Relaxed structures: Fd-3m La2Zr2O7(110) on F-43m YNiSb(110)

1 cell of La2Zr2O7(110) on 3 of YNiSb(110), with [1-10] along [1-1-2]; the film is strained by +1.4% and +1.4% in the plane and −0.8% along its normal. The learned potential PET-MAD placed the film on the substrate, for up to three pairs of terminations. DFT then relaxed up to 6 Å on each side of the interface, with the rest of the substrate held and the rest of the film rigid, and the same atoms of each slab alone.

The interface (20 La, 30 Ni, 70 O, 30 Sb, 30 Y and 20 Zr atoms), relaxed in r2SCAN+rVV10:
200
Lattice="4.4633 6.312 0 -8.9265 6.312 0 0 0 56" pbc="T T F"
Sb -6.695 6.377 7.228
Sb -2.231 6.377 7.228
Sb 2.232 6.377 7.228
Y -2.234 3.201 7.288
Y 2.229 3.201 7.288
Y -2.234 9.513 7.288
Ni -0.003 1.512 7.479
Ni -4.467 7.824 7.479
Ni -0.003 7.824 7.479
Sb -4.465 3.168 9.514
Sb -0.002 3.168 9.514
Ni -2.232 4.711 9.531
Ni 2.231 4.711 9.531
Y -4.463 6.306 9.537
Y 0.001 6.306 9.537
Sb -4.465 9.48 9.514
Ni -2.232 11.023 9.531
Y -4.463 12.618 9.537
Ni 0 1.578 11.763
Y -2.232 3.156 11.763
Y 2.232 3.156 11.763
Sb -6.695 6.312 11.763
Sb -2.232 6.312 11.763
Sb 2.232 6.312 11.763
Ni -4.463 7.89 11.763
Ni 0 7.89 11.763
Y -2.232 9.468 11.763
Y 0 0 13.995
Sb -4.463 3.156 13.995
Sb 0 3.156 13.995
Ni -6.695 4.734 13.995
Ni -2.232 4.734 13.995
Ni 2.232 4.734 13.995
Y -4.463 6.312 13.995
Y 0 6.312 13.995
Sb -4.463 9.468 13.995
Ni 0 1.578 16.227
Y -2.232 3.156 16.227
Y 2.232 3.156 16.227
Sb -6.695 6.312 16.227
Sb -2.232 6.312 16.227
Sb 2.232 6.312 16.227
Ni -4.463 7.89 16.227
Ni 0 7.89 16.227
Y -2.232 9.468 16.227
Y 0 0 18.458
Sb -4.463 3.156 18.458
Sb 0 3.156 18.458
Ni -6.695 4.734 18.458
Ni -2.232 4.734 18.458
Ni 2.232 4.734 18.458
Y -4.463 6.312 18.458
Y 0 6.312 18.458
Sb -4.463 9.468 18.458
Ni 0 1.578 20.69
Y -2.232 3.156 20.69
Y 2.232 3.156 20.69
Sb -6.695 6.312 20.69
Sb -2.232 6.312 20.69
Sb 2.232 6.312 20.69
Ni -4.463 7.89 20.69
Ni 0 7.89 20.69
Y -2.232 9.468 20.69
Sb -4.446 3.15 22.91
Sb -0.033 3.15 22.89
Ni -6.693 4.734 22.93
Ni -2.23 4.744 22.909
Ni 2.227 4.759 22.882
Y -4.48 6.296 22.926
Y 0.002 6.312 22.927
Sb -4.45 9.451 22.902
Y -4.452 12.611 22.945
Y 2.154 3.139 25.036
Ni -4.461 7.862 25.049
Ni -0.021 1.517 25.143
Y -2.224 3.181 25.165
Sb -2.23 6.365 25.159
Sb 2.224 6.359 25.168
Ni 0.025 7.853 25.157
Y -2.14 9.506 25.156
Sb -6.725 6.327 25.293
Sb -4.496 9.639 26.949
Ni 2.157 4.734 27.132
Ni -2.191 4.731 27.191
Sb 0.017 3.295 27.446
Y -0.013 6.39 27.408
Sb -4.421 3.212 27.47
Y -4.399 6.426 27.459
Y -0.185 0.139 27.62
Ni -6.75 4.863 27.622
O -4.656 6.967 29.539
O -2.393 10.693 29.554
Zr -6.656 6.423 29.928
La -4.778 9.731 29.933
O -4.429 12.552 29.883
O -6.864 8.435 30.375
La -1.095 9.514 31.278
O 2.596 4.659 31.377
La -3.366 6.462 31.648
O -0.976 7.098 31.565
O -0.706 2.262 31.668
O -3.54 4.185 31.688
O -6.005 5.854 31.712
Zr 3.388 6.576 31.682
O -3.444 8.902 31.654
Zr 1.081 3.254 31.763
O 0.096 4.444 33.144
O 1.941 7.05 33.063
O -4.307 12.296 33.103
O -6.91 8.652 33.255
La -2.331 3.342 33.392
Zr -0.132 6.554 33.387
Zr -6.69 6.482 33.572
La -4.342 9.606 33.628
O -2.11 6.015 33.846
O -4.725 7.056 33.847
O -0.293 8.585 33.841
O -2.19 10.806 33.994
O -1.166 2.558 35.401
La 1.055 3.355 35.401
O -3.811 4.427 35.405
O 0.659 5.993 35.403
Zr -3.409 6.511 35.401
La 3.286 6.511 35.402
O -7.476 7.027 35.402
O -3.002 8.594 35.4
Zr -1.176 9.668 35.402
O -5.649 10.466 35.402
O -2.092 5.993 36.966
O -4.724 7.031 36.969
O -0.256 8.601 36.97
O -2.099 10.734 36.969
La -2.292 3.355 37.292
Zr -6.755 6.511 37.292
Zr -0.062 6.514 37.293
La -4.523 9.666 37.291
O 0.139 4.426 37.617
O 1.971 7.032 37.617
O -6.952 8.601 37.616
O -4.325 12.304 37.616
O -0.77 2.282 39.181
Zr 1.055 3.356 39.183
O -3.417 4.154 39.183
O 2.883 4.427 39.187
O -6.036 5.993 39.184
La -3.409 6.511 39.183
Zr 3.286 6.511 39.182
O -0.781 7.027 39.183
O -3.397 8.87 39.183
La -1.177 9.667 39.182
O 0.133 4.422 40.75
O 1.971 7.031 40.75
O -4.324 12.305 40.748
O -6.951 8.601 40.752
La -2.292 3.354 41.072
Zr -6.757 6.514 41.074
Zr -0.06 6.511 41.074
La -4.523 9.667 41.073
O -2.093 5.992 41.398
O -4.724 7.032 41.398
O -0.257 8.601 41.397
O -2.093 10.738 41.398
O -1.166 2.558 42.964
La 1.055 3.355 42.964
O -3.811 4.427 42.968
O 0.659 5.993 42.965
Zr -3.409 6.511 42.963
La 3.286 6.511 42.964
O -7.476 7.027 42.964
O -3.002 8.594 42.962
Zr -1.176 9.668 42.964
O -5.649 10.466 42.964
O -2.086 6.003 44.488
O -4.721 7.057 44.51
O -0.257 8.59 44.49
O -2.127 10.727 44.512
Zr -6.674 6.456 44.752
La -4.438 9.602 44.763
La -2.28 3.35 45.028
Zr -0.141 6.565 45.002
O -6.898 8.591 45.106
O -4.299 12.27 45.103
O 1.932 7.001 45.346
O 0.141 4.472 45.354
O -0.631 2.182 46.649
Zr 1.16 3.172 46.633
Zr 3.492 6.475 46.627
O -3.553 4.248 46.653
O -6.038 6.012 46.659
O 2.849 4.456 46.841
La -3.405 6.534 46.808
O -1.062 7.222 46.75
O -3.576 8.997 46.774
La -1.196 9.657 46.801
O -6.998 8.54 48.255
O -4.288 12.373 48.252
Zr -6.609 6.416 48.479
La -4.645 9.784 48.557
O -4.714 7.155 48.796
O -2.23 10.685 48.788

The strained slab of Fd-3m La2Zr2O7(110) alone (20 La, 70 O and 20 Zr atoms), relaxed in r2SCAN+rVV10:
110
Lattice="4.4633 6.312 0 -8.9265 6.312 0 0 0 33.6" pbc="T T F"
O -4.72 7.128 7.195
O -2.276 10.681 7.208
La -4.585 9.845 7.428
Zr -6.594 6.426 7.504
O -7.018 8.523 7.736
O -4.313 12.367 7.725
O 2.831 4.472 9.126
La -3.406 6.534 9.179
O -1.058 7.218 9.241
O -3.552 8.989 9.217
La -1.186 9.648 9.211
O -0.646 2.196 9.336
Zr 1.155 3.182 9.343
O -3.541 4.24 9.298
O -6.042 6.007 9.324
Zr 3.477 6.493 9.353
O 0.136 4.472 10.642
O 1.928 7.01 10.65
O -6.894 8.599 10.867
O -4.304 12.267 10.867
La -2.284 3.364 10.97
Zr -0.136 6.562 10.988
Zr -6.684 6.464 11.229
La -4.449 9.611 11.212
O -2.095 5.992 11.487
O -4.726 7.051 11.472
O -0.253 8.605 11.48
O -2.122 10.735 11.472
O -1.17 2.562 13.022
La 1.051 3.36 13.021
O -3.816 4.432 13.026
O 0.654 5.998 13.023
Zr -3.413 6.516 13.021
La 3.282 6.516 13.022
O -7.48 7.032 13.022
O -3.006 8.599 13.02
Zr -1.18 9.673 13.022
O -5.653 10.471 13.022
O -2.096 5.998 14.587
O -4.728 7.036 14.589
O -0.26 8.606 14.591
O -2.103 10.739 14.589
La -2.296 3.36 14.912
Zr -6.759 6.516 14.913
Zr -0.066 6.519 14.913
La -4.527 9.671 14.911
O 0.135 4.431 15.238
O 1.967 7.037 15.237
O -6.956 8.606 15.236
O -4.329 12.309 15.237
O -0.774 2.287 16.801
Zr 1.051 3.361 16.803
O -3.421 4.159 16.804
O 2.879 4.432 16.807
O -6.04 5.998 16.805
La -3.413 6.516 16.803
Zr 3.282 6.516 16.802
O -0.785 7.032 16.803
O -3.402 8.874 16.803
La -1.181 9.672 16.803
O 0.128 4.427 18.37
O 1.967 7.036 18.37
O -6.955 8.606 18.372
O -4.328 12.31 18.368
La -2.296 3.359 18.692
Zr -6.761 6.518 18.695
Zr -0.064 6.516 18.694
La -4.527 9.672 18.694
O -2.097 5.997 19.018
O -4.728 7.037 19.018
O -0.261 8.606 19.017
O -2.097 10.743 19.019
O -1.17 2.562 20.584
La 1.051 3.36 20.584
O -3.816 4.432 20.588
O 0.654 5.998 20.586
Zr -3.413 6.516 20.584
La 3.282 6.516 20.585
O -7.48 7.032 20.585
O -3.006 8.599 20.583
Zr -1.18 9.673 20.584
O -5.653 10.471 20.585
O -2.091 6.008 22.109
O -4.725 7.062 22.13
O -0.261 8.595 22.11
O -2.131 10.732 22.133
Zr -6.679 6.461 22.372
La -4.442 9.607 22.384
La -2.285 3.355 22.649
Zr -0.145 6.57 22.623
O -6.902 8.596 22.727
O -4.303 12.275 22.724
O 0.137 4.477 22.974
O 1.928 7.006 22.967
Zr 3.488 6.48 24.248
O -0.635 2.187 24.27
Zr 1.156 3.177 24.253
O -3.558 4.253 24.274
O -6.042 6.016 24.279
La -3.409 6.539 24.428
O -1.067 7.227 24.371
O -3.58 9.002 24.394
La -1.2 9.662 24.421
O 2.845 4.461 24.462
O -7.003 8.545 25.875
O -4.292 12.377 25.872
Zr -6.613 6.42 26.099
La -4.649 9.788 26.177
O -4.718 7.16 26.417
O -2.234 10.69 26.408
